Relaxed structures from a DFT study of an ordered monolayer of the alkene C14H25F3 (Si-H* + R-CH=CH2 → Si-CH2CH2R*, R = 12,12,12-trifluorododecyl) on Si(100)-(2×1), with one H on each dimer atom; 3.38 molecules per nm², 2 per cell

They can include metastable forms, forms that only their symmetry keeps from distorting, and reference structures, such as a clean host or a free molecule. Many lattices were held, and may come from another functional. Learned potentials proposed many of the starting structures, and made any amorphous part.

A free molecule (14 C, 3 F and 25 H atoms), relaxed in rev-vdW-DF2:
42
pbc="F F F"
C -0.314 0.7 -8.339
C -0.326 -0.246 -7.397
C 0.501 -0.229 -6.148
C -0.351 -0.18 -4.87
C 0.485 -0.189 -3.591
C -0.357 -0.133 -2.316
C 0.479 -0.124 -1.036
C -0.362 -0.065 0.239
C 0.473 -0.053 1.519
C -0.37 0.012 2.793
C 0.465 0.024 4.073
C -0.387 0.087 5.341
C 0.469 0.1 6.608
C -0.341 0.167 7.876
F -1.194 -0.896 8.006
F 0.456 0.17 8.989
F -1.112 1.298 7.942
H -0.951 0.64 -9.223
H 0.344 1.57 -8.261
H -1.003 -1.103 -7.511
H 1.188 0.636 -6.168
H 1.133 -1.137 -6.112
H -0.983 0.726 -4.895
H -1.047 -1.041 -4.862
H 1.118 -1.096 -3.573
H 1.182 0.67 -3.606
H -1.047 -0.997 -2.296
H -0.997 0.769 -2.341
H 1.17 0.739 -1.058
H 1.119 -1.027 -1.011
H -1.002 0.837 0.212
H -1.053 -0.929 0.261
H 1.166 0.81 1.495
H 1.111 -0.957 1.548
H -1.007 0.915 2.765
H -1.063 -0.851 2.817
H 1.103 -0.879 4.102
H 1.156 0.888 4.051
H -1.071 -0.778 5.371
H -1.02 0.99 5.317
H 1.092 -0.807 6.672
H 1.148 0.969 6.616

A free molecule (14 C, 3 F and 25 H atoms), relaxed in rev-vdW-DF2:
42
pbc="F F F"
C -1.272 0.004 -7.696
C 0.048 0.001 -7.493
C 0.749 -0.002 -6.165
C -0.145 0.001 -4.929
C 0.653 -0.001 -3.625
C -0.224 0 -2.373
C 0.577 0.001 -1.072
C -0.296 -0.001 0.183
C 0.509 0.001 1.483
C -0.364 -0.002 2.737
C 0.442 -0.002 4.036
C -0.441 0 5.285
C 0.384 -0.003 6.573
C -0.458 0.003 7.823
F -1.266 1.107 7.901
F -1.28 -1.09 7.902
F 0.312 -0.001 8.955
H -1.989 0.006 -6.872
H -1.687 0.006 -8.705
H 0.711 -0.001 -8.366
H 1.43 0.872 -6.128
H 1.423 -0.881 -6.128
H -0.805 0.888 -4.953
H -0.811 -0.881 -4.953
H 1.317 -0.887 -3.603
H 1.322 0.88 -3.602
H -0.889 0.884 -2.394
H -0.89 -0.884 -2.392
H 1.243 0.885 -1.053
H 1.243 -0.882 -1.053
H -0.962 0.882 0.165
H -0.961 -0.885 0.165
H 1.176 -0.882 1.5
H 1.172 0.887 1.501
H -1.027 -0.888 2.719
H -1.03 0.88 2.722
H 1.106 -0.888 4.055
H 1.107 0.882 4.055
H -1.102 -0.883 5.272
H -1.097 0.887 5.273
H 1.039 0.882 6.624
H 1.03 -0.895 6.626

A slab (28 C, 6 F, 62 H and 28 Si atoms), relaxed in rev-vdW-DF2 with the first 16 atoms held:
124
Lattice="5.4358 -5.4358 0 5.4358 5.4358 0 0 0 48" pbc="T T F"
H 3.521 -1.914 1
H 4.632 -0.804 1
H 0.806 0.806 1.006
H 6.239 0.804 1
H 1.912 1.912 1.006
H 7.35 1.914 1
H 3.524 3.523 1.006
H 4.63 4.63 1.006
Si 2.718 -2.718 1.928
Si 0 0 1.928
Si 5.436 0 1.928
Si 2.718 2.718 1.928
Si 4.077 -4.077 3.287
Si 1.359 -1.359 3.287
Si 6.795 -1.359 3.287
Si 4.077 1.359 3.287
Si 5.415 -2.694 4.664
Si 2.744 -0.022 4.652
Si 8.126 0.025 4.666
Si 5.455 2.693 4.656
Si 1.372 1.358 5.947
Si 4.072 4.067 5.95
Si 4.075 -1.349 6.109
Si 6.782 1.365 6.117
Si 0.015 -0.016 7.259
Si 2.72 2.712 7.3
Si 2.711 -2.703 7.514
Si 5.418 0.012 7.538
Si 4.161 -4.15 8.719
Si 6.847 -1.436 8.781
Si 1.286 -1.275 8.798
Si 4.007 1.453 8.834
Si 5.87 -3.193 10.03
Si 8.673 -0.499 9.951
Si 2.173 0.541 10.038
Si 4.946 3.252 10.072
H 4.161 -2.059 11.342
H 8.349 -0.109 11.368
H 2.546 0.122 11.442
H 6.928 1.526 11.645
C 5.06 -2.619 11.668
C 5.297 2.94 11.93
H 6.204 -0.824 12.048
H 4.68 -3.512 12.196
H 7.751 -2.824 12.239
H 7.449 3.131 12.169
H 4.501 2.254 12.277
C 6.664 2.365 12.316
H 5.121 3.895 12.463
C 5.914 -1.743 12.59
C 7.167 -2.451 13.105
H 8.382 0.581 13.408
H 5.303 -1.411 13.453
H 6.215 -4.357 13.568
H 7.823 -1.725 13.617
H 3.196 0.613 13.701
C 6.676 1.86 13.765
H 5.875 1.103 13.869
C 6.874 -3.612 14.056
C 8 1.235 14.216
H 8.767 2.022 14.359
H 6.398 2.688 14.447
C 2.699 1.118 14.553
H 6.305 -3.223 14.925
H 3.422 1.87 14.926
H 9.495 -0.93 15.004
H 4.069 -1.243 15.266
H 1.658 -0.626 15.312
H 7.03 -0.325 15.344
C 7.856 0.4 15.491
C 2.421 0.099 15.658
C 9.12 -0.368 15.884
C 3.669 -0.654 16.114
H 9.926 0.342 16.152
H 7.539 1.047 16.332
H 4.462 0.073 16.38
H 1.972 0.624 16.525
H 5.039 2.709 16.54
H 8.057 -2.031 16.766
H 5.018 -2.964 16.854
C 8.884 -1.344 17.038
H 2.601 -2.287 17.053
C 3.42 -1.584 17.301
C 4.678 3.269 17.425
C 4.661 -2.369 17.718
H 5.504 3.952 17.708
H 8.527 -0.783 17.926
H 5.481 -1.661 17.953
H 6.005 0.898 18.143
H 3.059 -0.983 18.158
H 3.585 1.61 18.279
H 5.994 -4.703 18.38
C 4.403 2.298 18.573
H 9.048 1.435 18.687
C 4.442 -3.301 18.91
C 5.624 1.485 19.003
C 5.702 -4.093 19.258
H 6.441 2.176 19.287
H 6.539 -3.389 19.429
H 4.024 2.863 19.446
H 4.115 -2.713 19.79
H 1.663 -0.98 19.859
H 7.011 -0.8 19.892
H 4.582 -0.203 19.874
C 5.336 0.548 20.177
H 10.169 -0.285 20.327
C 5.562 -5.006 20.478
C 1.432 -0.33 20.72
C 6.586 -0.165 20.691
H 2.271 0.374 20.842
H 7.356 0.585 20.948
H 4.884 1.13 21.001
H 5.305 -4.411 21.372
F 8.007 -2.629 21.493
H 5.511 -1.776 21.709
C 1.428 -1.213 21.938
C 6.287 -1.021 21.924
F 5.888 3.26 21.887
F 2.626 -1.887 22.061
C 7.493 -1.76 22.441
F 8.518 -0.922 22.78
H 5.912 -0.396 22.751
F 1.244 -0.521 23.095
F 7.208 -2.516 23.538

A slab (28 C, 6 F, 62 H and 28 Si atoms), relaxed in rev-vdW-DF2 with the first 16 atoms held:
124
Lattice="8.1537 -2.7179 0 5.4358 5.4358 0 0 0 48" pbc="T T F"
H 4.632 -0.804 1
H 0.806 0.806 1.006
H 6.239 0.804 1
H 1.912 1.912 1.006
H 7.35 1.914 1
H 3.523 3.524 1.006
H 8.957 3.522 1
H 4.63 4.63 1.006
Si 0 0 1.928
Si 5.436 0 1.928
Si 2.718 2.718 1.928
Si 8.154 2.718 1.928
Si 6.795 -1.359 3.287
Si 4.077 1.359 3.287
Si 9.513 1.359 3.287
Si 6.795 4.077 3.287
Si 2.738 -0.024 4.65
Si 10.851 2.741 4.649
Si 8.129 0.025 4.654
Si 5.462 2.693 4.656
Si 1.354 1.355 5.935
Si 4.084 4.085 5.934
Si 4.079 -1.358 6.089
Si 6.795 1.355 6.11
Si 2.724 2.715 7.24
Si 8.149 -2.71 7.277
Si 5.425 -0.009 7.512
Si 8.155 2.734 7.501
Si 9.591 1.283 8.724
Si 3.997 1.438 8.749
Si 6.849 -1.439 8.788
Si 6.727 4.163 8.767
Si 8.65 -0.478 9.971
Si 2.199 0.537 10.002
Si 11.402 2.14 9.967
Si 4.978 3.18 10.013
H 4.753 -0.388 11.156
H 9.1 3.679 11.281
H 8.318 -0.046 11.379
H 10.987 2.407 11.383
C 3.951 -0.817 11.79
C 2.749 0.131 11.784
H 5.39 1.563 11.846
C 5.545 2.653 11.778
H 6.64 2.801 11.806
H 1.901 -0.306 12.342
H 2.997 1.083 12.292
H 6.536 -1.515 12.486
H 3.779 3.258 12.894
C 4.879 3.341 12.979
H 5.095 4.427 12.953
H 6.305 0.106 13.134
C 4.524 -1.133 13.191
C 6.04 -0.955 13.299
H 9.699 3.268 13.474
H 7.384 2.337 13.848
H 8.621 -1.724 13.908
H 4.034 -0.485 13.943
C 5.314 2.768 14.34
H 5.012 1.704 14.4
H 7.117 3.949 14.524
C 6.606 -1.417 14.637
H 8.356 -0.141 14.646
C 6.814 2.888 14.621
C 8.115 -1.217 14.754
H 11.799 2.948 14.786
H 4.752 3.288 15.14
H 2.548 0.625 15.377
H 9.282 1.941 15.43
H 6.099 -0.878 15.463
C 7.24 2.369 15.998
C 8.681 -1.74 16.072
H 6.93 1.311 16.106
H 2.301 2.22 16.099
H 9.05 3.546 16.126
C 2.039 1.15 16.21
C 8.748 2.487 16.234
H 5.707 5.341 16.18
H 6.697 2.926 16.789
H 8.178 -1.227 16.916
H 4.61 0.248 16.942
H 11.259 1.555 16.968
C 2.562 0.628 17.546
H 4.342 1.859 17.621
C 9.224 1.963 17.589
H 2.296 -0.442 17.65
C 4.068 0.793 17.74
H 8.934 0.901 17.7
H 11.024 3.163 17.657
C 10.737 2.1 17.781
H 2.034 1.149 18.366
H 8.702 2.505 18.403
H 6.591 -0.059 18.559
H 5.133 3.857 18.579
C 4.523 0.292 19.109
C 11.24 1.598 19.135
H 13.037 2.807 19.092
H 4.245 -0.774 19.218
H 10.964 0.535 19.266
H 6.301 1.518 19.311
C 4.596 4.482 19.32
C 6.023 0.45 19.359
H 3.963 0.829 19.898
H 10.709 2.14 19.943
F 8.691 -0.516 20.072
H 7.156 3.689 20.304
H 1.383 -0.039 20.635
C 6.418 -0.134 20.717
C 5.07 4.131 20.732
H 6.189 -1.211 20.76
C 6.567 4.369 20.945
C 7.876 0.024 21.041
H 4.818 3.077 20.962
F 8.249 1.336 21.163
H 5.853 0.345 21.534
H 12.655 2.022 21.462
F 9.294 3.831 21.938
F 8.215 -0.593 22.216
F 3.219 0.437 22.437
C 6.968 4.173 22.409
C 2.962 -0.89 22.696
H 6.837 3.126 22.725
H 6.344 4.801 23.066
F 8.735 4.332 24.002

A slab (28 C, 6 F, 62 H and 28 Si atoms), relaxed in rev-vdW-DF2 with the first 16 atoms held:
124
Lattice="5.4358 -5.4358 0 5.4358 5.4358 0 0 0 48" pbc="T T F"
H 3.521 -1.914 1
H 4.632 -0.804 1
H 0.806 0.806 1.006
H 6.239 0.804 1
H 1.912 1.912 1.006
H 7.35 1.914 1
H 3.524 3.523 1.006
H 4.63 4.63 1.006
Si 2.718 -2.718 1.928
Si 0 0 1.928
Si 5.436 0 1.928
Si 2.718 2.718 1.928
Si 4.077 -4.077 3.287
Si 1.359 -1.359 3.287
Si 6.795 -1.359 3.287
Si 4.077 1.359 3.287
Si 5.414 -2.694 4.662
Si 2.744 -0.022 4.651
Si 8.128 0.025 4.666
Si 5.455 2.693 4.657
Si 1.369 1.357 5.943
Si 4.072 4.067 5.95
Si 4.074 -1.35 6.106
Si 6.786 1.366 6.118
Si 8.148 -2.722 7.293
Si 0.019 -0.019 7.259
Si 2.715 -2.703 7.517
Si 5.418 0.01 7.531
Si 4.169 -4.15 8.719
Si 6.842 -1.436 8.781
Si 1.293 -1.272 8.803
Si 4.008 1.456 8.815
Si 8.669 -0.499 9.943
Si 5.88 -3.198 10.037
Si 2.19 0.545 10.039
Si 4.94 3.252 10.055
H 4.109 -2.164 11.341
H 8.336 -0.126 11.361
H 2.589 0.134 11.439
H 6.93 1.528 11.589
C 5.031 -2.681 11.672
C 5.274 2.901 11.905
H 6.046 -0.829 12.142
H 7.419 3.134 12.135
H 4.69 -3.606 12.17
H 4.494 2.181 12.216
H 7.773 -2.615 12.315
C 6.653 2.349 12.276
H 5.068 3.83 12.471
C 5.805 -1.786 12.642
C 7.092 -2.421 13.167
H 8.372 0.518 13.34
H 1.141 0.898 13.277
H 5.151 -1.529 13.501
C 6.696 1.826 13.717
H 7.619 -1.694 13.81
H 5.914 1.05 13.826
C 6.896 -3.721 13.953
H 3.594 1.375 13.994
C 8.042 1.225 14.125
H 8.812 2.019 14.161
H 6.417 2.64 14.415
H 2.757 -0.851 14.514
H 6.075 -3.588 14.686
C 2.737 1.31 14.689
H 9.541 -0.938 14.943
C 2.725 -0.085 15.315
H 7.156 -0.236 15.445
C 7.996 0.487 15.462
H 2.94 2.06 15.479
C 9.288 -0.264 15.786
H 4.835 0.056 15.778
H 1.775 -0.252 15.858
H 10.125 0.455 15.858
H 4.361 -2.365 15.954
C 3.902 -0.275 16.276
H 7.764 1.199 16.277
H 5.269 2.885 16.537
C 4.096 -1.698 16.797
H 8.352 -1.78 17.014
C 9.209 -1.08 17.076
H 3.767 0.41 17.136
H 3.139 -2.082 17.202
C 5.046 3.568 17.381
H 5.902 4.269 17.442
H 5.944 -3.776 17.539
H 6.108 -1.321 17.504
C 5.172 -1.779 17.88
H 8.984 -0.404 17.924
H 6.503 1.319 18.211
C 5.467 -3.202 18.359
H 4.515 -3.721 18.586
H 4.128 2.049 18.62
H 4.856 -1.163 18.741
C 4.966 2.773 18.682
C 6.257 2.031 19.023
H 7.091 2.76 19.06
H 1.892 0.304 19.168
H 7.275 -2.635 19.411
H 4.715 3.46 19.51
C 6.366 -3.239 19.597
H 7.827 -0.088 19.995
C 1.341 0.779 20.002
H 0.441 0.165 20.183
H 5.419 0.495 20.3
H 5.837 -2.754 20.44
C 6.19 1.286 20.355
F 3.374 -1.233 20.67
C 7.529 0.663 20.749
H 8.309 1.445 20.752
H 3.121 1.402 21.1
H 5.868 1.986 21.147
C 2.219 0.787 21.256
F 9.211 -1.57 21.685
C 2.688 -0.579 21.676
F 1.66 -1.41 22.031
C 7.466 0.007 22.13
H 1.675 1.213 22.115
H 6.714 -0.8 22.153
C 8.777 -0.594 22.559
F 9.785 0.336 22.62
F 3.543 -0.524 22.743
H 7.182 0.744 22.899
F 8.704 -1.183 23.787
